Relaxed structures: MgS0.0625Se0.9375/Zn0.125Cd0.875S0.875Te0.125 on InP(001)

Each layer is strained to the substrate's lattice, and an alloy is one quasirandom cell.

Bulk Zn0.125Cd0.875S0.875Te0.125, strained in its (001) plane (14 Cd, 14 S, 2 Te and 2 Zn atoms), relaxed in r2SCAN+rVV10:
32
Lattice="8.3226 0 0 0 8.3226 0 0 0 11.7377" pbc="T T T"
Zn 0.039 0.013 0.727
Cd 0.018 4.138 0.682
Cd 4.17 4.28 0.857
Cd 4.16 8.225 0.904
S 1.931 8.304 2.119
S 6.41 8.313 2.113
S 2.044 4.183 2.229
S 6.296 4.184 2.223
Cd 2.061 2.038 3.576
Cd 6.258 2.056 3.623
Cd 2.051 6.289 3.626
Cd 6.28 6.277 3.681
S 4.133 2.033 5.047
S 0.022 2.04 5.079
S 0.038 6.279 5.128
S 4.128 6.282 5.092
Cd 0.161 4.145 6.462
Cd 3.968 4.131 6.492
Cd 0.018 0.009 6.604
Cd 4.106 0.022 6.627
S 6.241 8.281 8.01
S 2.04 0.086 8.143
Te 6.249 4.206 8.056
S 2.03 4.056 8.181
Zn 1.923 2.046 9.45
Cd 6.441 1.917 9.577
Cd 2.037 6.252 9.562
Cd 6.257 6.413 9.725
Te 4.056 2.07 10.954
S 4.112 6.271 11.047
S 0.163 1.941 11.056
S 0.028 6.379 11.151

A superlattice of the two layers (21 Cd, 24 Mg, 24 S, 22 Se, 2 Te and 3 Zn atoms), relaxed in r2SCAN:
96
Lattice="8.3226 0 0 0 8.3226 0 0 0 35.4875" pbc="T T T"
Mg 4.176 4.17 0.66
Mg 0.065 0.022 0.82
Mg 4.114 0.007 0.755
Mg 0.005 4.155 0.751
S 2.107 0.009 2.203
Se 6.232 0.009 2.211
Se 2.116 4.164 2.191
Se 6.225 4.163 2.202
Mg 2.099 2.027 3.631
Mg 2.095 6.306 3.625
Mg 6.236 2.086 3.7
Mg 6.239 6.246 3.692
Se 0.023 2.075 5.157
Se 4.149 2.075 5.179
Se 0.022 6.252 5.155
Se 4.149 6.253 5.171
Mg 0.002 0.001 6.669
Mg 4.162 0 6.679
Mg 0.009 4.164 6.655
Mg 4.156 4.166 6.665
Se 2.08 4.162 8.169
Se 6.244 4.162 8.17
Se 2.081 8.321 8.176
Se 6.244 8.321 8.177
Mg 2.084 2.083 9.667
Mg 6.234 2.077 9.681
Mg 2.082 6.238 9.67
Mg 6.235 6.244 9.684
Se 0.006 2.069 11.167
Se 4.148 2.075 11.191
Se 0.006 6.249 11.171
Se 4.148 6.242 11.193
Mg 0.001 4.157 12.644
Mg 4.148 4.158 12.692
Mg 0.059 8.322 12.684
Mg 4.088 8.32 12.705
S 2.063 8.319 14.13
Se 6.245 8.319 14.113
Se 2.048 4.155 14.184
Se 6.261 4.156 14.163
Mg 2.034 1.99 15.591
Mg 6.266 2.054 15.632
Mg 2.038 6.322 15.587
Mg 6.264 6.259 15.63
Se 4.144 2.073 17.035
Se 4.143 6.241 17.034
Se 8.316 1.951 17.171
Se 8.318 6.354 17.161
Cd 4.154 4.158 18.65
Cd 8.312 4.157 18.643
Cd 4.19 8.317 18.649
Zn 8.29 8.307 18.682
S 1.967 8.316 19.95
S 6.347 8.306 20.046
S 2.075 4.155 20.112
S 6.227 4.164 20.135
Cd 2.055 2.014 21.486
Cd 2.08 6.297 21.485
Cd 6.241 2.055 21.566
Cd 6.227 6.254 21.603
S 0.022 2.035 23.01
S 4.113 2.024 23
S 0.045 6.277 23
S 4.099 6.277 23.048
Cd 0.162 4.161 24.39
Cd 3.967 4.122 24.455
Cd 0.02 8.308 24.535
Cd 4.107 0.018 24.593
Te 6.261 4.213 26.023
S 6.253 8.28 25.982
S 2.031 0.082 26.113
S 2.02 4.058 26.147
Zn 1.926 2.047 27.432
Cd 6.448 1.921 27.559
Cd 2.05 6.25 27.553
Cd 6.262 6.415 27.72
Te 4.058 2.073 28.955
S 0.173 1.944 29.057
S 4.119 6.279 29.068
S 0.044 6.385 29.16
Cd 0.034 4.14 30.438
Zn 0.085 0.018 30.489
Cd 4.178 4.279 30.621
Cd 4.145 8.239 30.674
S 6.431 0.009 31.854
S 2.051 4.19 32.014
S 6.314 4.182 31.991
S 1.937 8.313 31.956
Cd 6.292 2.047 33.404
Cd 2.061 2.076 33.422
Cd 6.323 6.305 33.422
Cd 2.028 6.266 33.47
S 0.012 2.069 34.944
S 4.177 2.056 34.859
S 4.183 6.284 34.856
S 0.003 6.27 34.995
